Relaxed surfaces of PdPAs (P213)

Miller indices refer to the conventional cell with roughly a = 5.9 Å. A slab's termination, or an adsorbate's site, needn't be the most stable one. Unless it was free, the lattice is the bulk crystal's, which may come from another functional.

A (100) slab (8 As, 8 P and 8 Pd atoms), relaxed in RPBE:
24
Lattice="5.9614 0 0 0 5.9614 0 0 0 24.5699" pbc="T T F"
As 0.769 5.066 7.179
P 2.242 2.056 7.337
Pd 3.045 5.905 7.916
Pd 0.097 2.822 8.043
P 5.348 0.551 8.397
As 3.657 3.551 8.421
As 2.29 0.841 10.135
P 0.687 3.826 10.115
Pd 5.886 0.073 10.74
Pd 2.953 3.187 10.865
As 5.307 2.453 11.434
P 3.653 5.435 11.445
P 2.309 2.455 13.125
As 0.654 5.433 13.136
Pd 3.008 0.206 13.705
Pd 0.075 3.054 13.83
As 3.671 3.822 14.435
P 5.274 0.845 14.455
As 2.305 0.57 16.149
P 0.613 3.532 16.173
Pd 5.865 5.803 16.527
Pd 2.916 2.925 16.654
P 3.72 5.037 17.232
As 5.192 2.085 17.391

A (100) slab with H added as an adsorbate (8 As, 1 H, 8 P and 8 Pd atoms), relaxed in RPBE with the first 16 atoms held:
25
Lattice="5.9614 0 0 0 5.9614 0 0 0 24.5699" pbc="T T F"
As 0.769 5.066 5.929
P 2.242 2.056 6.087
Pd 3.045 5.905 6.666
Pd 0.097 2.822 6.793
P 5.348 0.551 7.147
As 3.657 3.551 7.171
As 2.29 0.841 8.885
P 0.687 3.826 8.865
Pd 5.886 0.073 9.49
Pd 2.953 3.187 9.615
As 5.307 2.453 10.184
P 3.653 5.435 10.195
P 2.309 2.455 11.875
As 0.654 5.433 11.886
Pd 3.008 0.206 12.455
Pd 0.075 3.054 12.58
P 5.201 0.943 13.078
As 3.757 3.842 13.095
As 2.174 5.482 15.092
As 5.188 0.79 15.428
P 3.738 3.792 15.482
Pd 5.955 4.463 15.464
Pd 2.946 1.675 15.798
P 0.795 2.39 16.125
H 0.48 2.263 17.518

A (100) slab with H added as an adsorbate (8 As, 1 H, 8 P and 8 Pd atoms), relaxed in RPBE with the first 16 atoms held:
25
Lattice="5.9614 0 0 0 5.9614 0 0 0 24.5699" pbc="T T F"
As 0.769 5.066 5.929
P 2.242 2.056 6.087
Pd 3.045 5.905 6.666
Pd 0.097 2.822 6.793
P 5.348 0.551 7.147
As 3.657 3.551 7.171
As 2.29 0.841 8.885
P 0.687 3.826 8.865
Pd 5.886 0.073 9.49
Pd 2.953 3.187 9.615
As 5.307 2.453 10.184
P 3.653 5.435 10.195
P 2.309 2.455 11.875
As 0.654 5.433 11.886
Pd 3.008 0.206 12.455
Pd 0.075 3.054 12.58
P 5.176 0.878 13.076
As 3.729 3.906 13.085
P 0.756 2.495 15.04
Pd 2.861 1.592 15.4
P 3.7 3.727 15.426
As 5.157 0.803 15.45
Pd 5.877 4.481 15.76
As 2.141 5.328 16.119
H 2.465 5.204 17.617

A (100) slab (8 As, 8 P and 8 Pd atoms), relaxed in RPBE with the first 16 atoms held:
24
Lattice="5.9614 0 0 0 5.9614 0 0 0 24.5699" pbc="T T F"
As 0.769 5.066 5.929
P 2.242 2.056 6.087
Pd 3.045 5.905 6.666
Pd 0.097 2.822 6.793
P 5.348 0.551 7.147
As 3.657 3.551 7.171
As 2.29 0.841 8.885
P 0.687 3.826 8.865
Pd 5.886 0.073 9.49
Pd 2.953 3.187 9.615
As 5.307 2.453 10.184
P 3.653 5.435 10.195
P 2.309 2.455 11.875
As 0.654 5.433 11.886
Pd 3.008 0.206 12.455
Pd 0.075 3.054 12.58
P 5.196 0.923 13.085
As 3.755 3.852 13.08
As 2.196 5.519 15.039
Pd 0.03 4.464 15.341
As 5.253 0.842 15.438
P 3.758 3.818 15.43
Pd 2.962 1.708 15.736
P 0.837 2.448 16.099

A (100) slab with S added as an adsorbate (8 As, 8 P, 8 Pd and 1 S atoms), relaxed in RPBE with the first 16 atoms held:
25
Lattice="5.9614 0 0 0 5.9614 0 0 0 24.5699" pbc="T T F"
As 0.769 5.066 5.929
P 2.242 2.056 6.087
Pd 3.045 5.905 6.666
Pd 0.097 2.822 6.793
P 5.348 0.551 7.147
As 3.657 3.551 7.171
As 2.29 0.841 8.885
P 0.687 3.826 8.865
Pd 5.886 0.073 9.49
Pd 2.953 3.187 9.615
As 5.307 2.453 10.184
P 3.653 5.435 10.195
P 2.309 2.455 11.875
As 0.654 5.433 11.886
Pd 3.008 0.206 12.455
Pd 0.075 3.054 12.58
P 5.269 0.846 13.188
As 3.671 3.792 13.17
As 2.252 0.715 14.866
P 0.647 3.605 14.906
Pd 5.883 5.894 15.326
Pd 2.947 3.046 15.436
P 3.703 5.202 15.972
As 5.232 2.187 16.148
S 3.03 4.515 17.74

A (100) slab with S added as an adsorbate (8 As, 8 P, 8 Pd and 1 S atoms), relaxed in RPBE with the first 16 atoms held:
25
Lattice="5.9614 0 0 0 5.9614 0 0 0 24.5699" pbc="T T F"
As 0.769 5.066 5.929
P 2.242 2.056 6.087
Pd 3.045 5.905 6.666
Pd 0.097 2.822 6.793
P 5.348 0.551 7.147
As 3.657 3.551 7.171
As 2.29 0.841 8.885
P 0.687 3.826 8.865
Pd 5.886 0.073 9.49
Pd 2.953 3.187 9.615
As 5.307 2.453 10.184
P 3.653 5.435 10.195
P 2.309 2.455 11.875
As 0.654 5.433 11.886
Pd 3.008 0.206 12.455
Pd 0.075 3.054 12.58
P 5.259 0.806 13.193
As 3.671 3.828 13.169
As 2.286 0.654 14.883
P 0.708 3.687 14.878
Pd 5.871 5.917 15.357
Pd 2.91 3.039 15.453
P 3.681 5.161 16.039
As 5.222 2.238 16.06
S 0.181 1.179 17.7
